Relaxed structures: Im-3m Nb(110) on R-3 CaPdF6(01-12)

11 cells of Nb(110) on 3 of CaPdF6(01-12), with [1-13] along [01-1-1]; the film is strained by +4.4% and −1.8% in the plane and −1.6% along its normal. The learned potential PET-MAD placed the film on the substrate, for up to three pairs of terminations. DFT then relaxed up to 6 Å on each side of the interface, with the rest of the substrate held and the rest of the film rigid, and the same atoms of each slab alone.

The interface (Ca15F90Nb55Pd15), relaxed in r2SCAN+rVV10:
175
Lattice="0 5.7043 0 -15.1742 0 0 0 0 43.2" pbc="T T F"
F -11.739 5.679 7.318
F -6.681 5.679 7.318
F -1.623 5.679 7.318
F -14.136 0.579 8.335
F -9.078 0.579 8.335
F -4.02 0.579 8.335
F -13.316 3.657 8.31
F -8.258 3.657 8.31
F -3.2 3.657 8.31
Pd -12.595 5.327 8.951
Pd -7.537 5.327 8.951
Pd -2.479 5.327 8.951
Ca -15.08 2.443 9.078
Ca -10.022 2.443 9.078
Ca -4.964 2.443 9.078
F -11.893 1.287 9.594
F -6.835 1.287 9.594
F -1.777 1.287 9.594
F -11.06 4.363 9.562
F -6.002 4.363 9.562
F -0.944 4.363 9.562
F -13.442 4.961 10.666
F -8.384 4.961 10.666
F -3.326 4.961 10.666
F -14.287 2.137 11.108
F -9.229 2.137 11.108
F -4.171 2.137 11.108
F -11.645 2.762 12.103
F -6.587 2.762 12.103
F -1.529 2.762 12.103
F -10.807 0.155 12.153
F -5.749 0.155 12.153
F -0.691 0.155 12.153
Pd -10.116 1.829 12.776
Pd -5.058 1.829 12.776
Pd 0 1.829 12.776
Ca -12.645 4.681 12.776
Ca -7.587 4.681 12.776
Ca -2.529 4.681 12.776
F -13.63 0.909 13.436
F -8.572 0.909 13.436
F -3.514 0.909 13.436
F -14.486 3.507 13.388
F -9.428 3.507 13.388
F -4.369 3.507 13.388
F -10.971 1.52 14.46
F -5.913 1.52 14.46
F -0.855 1.52 14.46
F -11.79 4.38 14.854
F -6.732 4.38 14.854
F -1.674 4.38 14.854
F -13.334 2.394 15.926
F -8.276 2.394 15.926
F -3.218 2.394 15.926
F -14.189 4.991 15.879
F -9.131 4.991 15.879
F -4.073 4.991 15.879
Ca -10.116 1.219 16.538
Ca -5.058 1.219 16.538
Ca 0 1.219 16.538
Pd -12.645 4.071 16.538
Pd -7.587 4.071 16.538
Pd -2.529 4.071 16.538
F -11.957 0.045 17.151
F -6.899 0.045 17.151
F -1.84 0.045 17.151
F -11.101 3.152 17.198
F -6.043 3.152 17.198
F -0.985 3.152 17.198
F -13.5 3.762 18.223
F -8.442 3.762 18.223
F -3.384 3.762 18.223
F -14.319 0.919 18.617
F -9.261 0.919 18.617
F -4.203 0.919 18.617
F -11.66 1.529 19.641
F -6.602 1.529 19.641
F -1.544 1.529 19.641
F -10.805 4.636 19.689
F -5.747 4.636 19.689
F -0.689 4.636 19.689
Ca -12.505 3.345 20.115
Ca -7.449 3.346 20.112
Ca -2.4 3.355 20.132
Pd -14.947 0.484 20.366
Pd -9.858 0.457 20.375
Pd -4.803 0.469 20.375
F -9.153 2.228 21.117
F -14.284 2.292 21.051
F -4.131 2.265 21.124
F -10.535 5.423 22.145
F -5.476 5.428 22.141
F -0.5 5.46 22.111
F -13.068 4.473 22.2
F -8 4.432 22.263
F -2.976 4.485 22.294
Pd -12.3 0.549 22.591
Pd -7.24 0.516 22.642
F -11.601 2.397 22.622
Pd -2.226 0.579 22.674
F -6.565 2.367 22.686
F -1.509 2.412 22.738
Ca -9.607 3.172 23.123
Ca -14.687 3.273 23.102
Ca -4.628 3.293 23.145
F -13.944 1.218 23.399
F -8.839 1.159 23.572
F -3.819 1.291 23.596
F -14.806 4.831 24.835
F -10.634 2.291 25.237
F -13.061 2.782 25.215
F -8.303 3.285 25.237
F -4.447 4.939 25.243
F -0.285 2.451 25.348
F -5.636 2.585 25.285
F -7.057 5.681 25.336
F -1.853 0.15 25.414
F -12.524 5.672 25.408
F -2.863 2.953 25.491
F -9.95 5.221 25.452
Nb -13.925 1.367 26.659
Nb -0.185 4.388 26.714
Nb -11.149 0.876 26.789
Nb -1.569 1.694 26.841
Nb -9.821 3.475 26.819
Nb -12.651 4.016 26.8
Nb -2.965 4.739 26.835
Nb -8.449 0.34 26.874
Nb -4.323 2.153 26.909
Nb -7.077 2.799 26.869
Nb -5.684 5.403 26.894
Nb -14.646 2.824 29.035
Nb -0.846 0.194 29.083
Nb -9.165 1.849 29.143
Nb -11.918 2.392 29.077
Nb -2.223 3.293 29.125
Nb -4.999 3.814 29.121
Nb -7.776 4.416 29.107
Nb -10.548 4.969 29.113
Nb -13.302 5.485 29.058
Nb -3.608 0.688 29.152
Nb -6.4 1.265 29.156
Nb -8.454 0.243 31.402
Nb -11.213 0.761 31.402
Nb -13.972 1.28 31.402
Nb -1.557 1.798 31.402
Nb -4.316 2.317 31.402
Nb -7.075 2.836 31.402
Nb -9.834 3.354 31.402
Nb -12.593 3.873 31.402
Nb -0.177 4.391 31.402
Nb -2.936 4.91 31.402
Nb -5.695 5.428 31.402
Nb -0.865 0.242 33.719
Nb -3.624 0.761 33.719
Nb -6.383 1.279 33.719
Nb -9.142 1.798 33.719
Nb -11.901 2.316 33.719
Nb -14.66 2.835 33.719
Nb -2.245 3.353 33.719
Nb -5.003 3.872 33.719
Nb -7.763 4.391 33.719
Nb -10.521 4.909 33.719
Nb -13.28 5.428 33.719
Nb -8.45 0.24 35.909
Nb -11.209 0.758 35.909
Nb -13.968 1.277 35.909
Nb -1.552 1.795 35.909
Nb -4.311 2.314 35.909
Nb -7.07 2.833 35.909
Nb -9.829 3.351 35.909
Nb -12.588 3.87 35.909
Nb -0.173 4.388 35.909
Nb -2.932 4.907 35.909
Nb -5.691 5.425 35.909

The strained slab of Im-3m Nb(110) alone (Nb55), relaxed in r2SCAN+rVV10:
55
Lattice="0 5.7043 0 -15.1742 0 0 0 0 22.4" pbc="T T F"
Nb -8.419 0.256 6.688
Nb -11.179 0.774 6.688
Nb -13.938 1.292 6.688
Nb -1.522 1.811 6.689
Nb -4.281 2.33 6.688
Nb -7.04 2.849 6.688
Nb -9.8 3.368 6.688
Nb -12.558 3.886 6.688
Nb -0.142 4.403 6.688
Nb -2.902 4.923 6.689
Nb -5.661 5.442 6.688
Nb -0.833 0.257 8.896
Nb -3.593 0.776 8.896
Nb -6.351 1.295 8.896
Nb -9.11 1.813 8.896
Nb -11.869 2.332 8.896
Nb -14.628 2.85 8.896
Nb -2.213 3.369 8.896
Nb -4.972 3.887 8.896
Nb -7.731 4.406 8.896
Nb -10.489 4.925 8.896
Nb -13.248 5.443 8.896
Nb -8.421 0.259 11.204
Nb -11.18 0.777 11.204
Nb -13.939 1.296 11.204
Nb -1.524 1.814 11.204
Nb -4.283 2.333 11.204
Nb -7.042 2.852 11.204
Nb -9.801 3.37 11.204
Nb -12.56 3.889 11.204
Nb -0.145 4.407 11.204
Nb -2.904 4.926 11.204
Nb -5.662 5.444 11.204
Nb -0.832 0.258 13.521
Nb -3.591 0.776 13.521
Nb -6.35 1.295 13.521
Nb -9.109 1.814 13.521
Nb -11.868 2.332 13.521
Nb -14.627 2.851 13.521
Nb -2.212 3.369 13.521
Nb -4.971 3.888 13.521
Nb -7.73 4.407 13.521
Nb -10.489 4.925 13.521
Nb -13.247 5.444 13.521
Nb -8.417 0.256 15.711
Nb -11.176 0.774 15.711
Nb -13.935 1.293 15.711
Nb -1.52 1.811 15.711
Nb -4.279 2.33 15.711
Nb -7.037 2.848 15.711
Nb -9.796 3.367 15.711
Nb -12.555 3.885 15.711
Nb -0.14 4.404 15.711
Nb -2.899 4.923 15.711
Nb -5.658 5.441 15.711
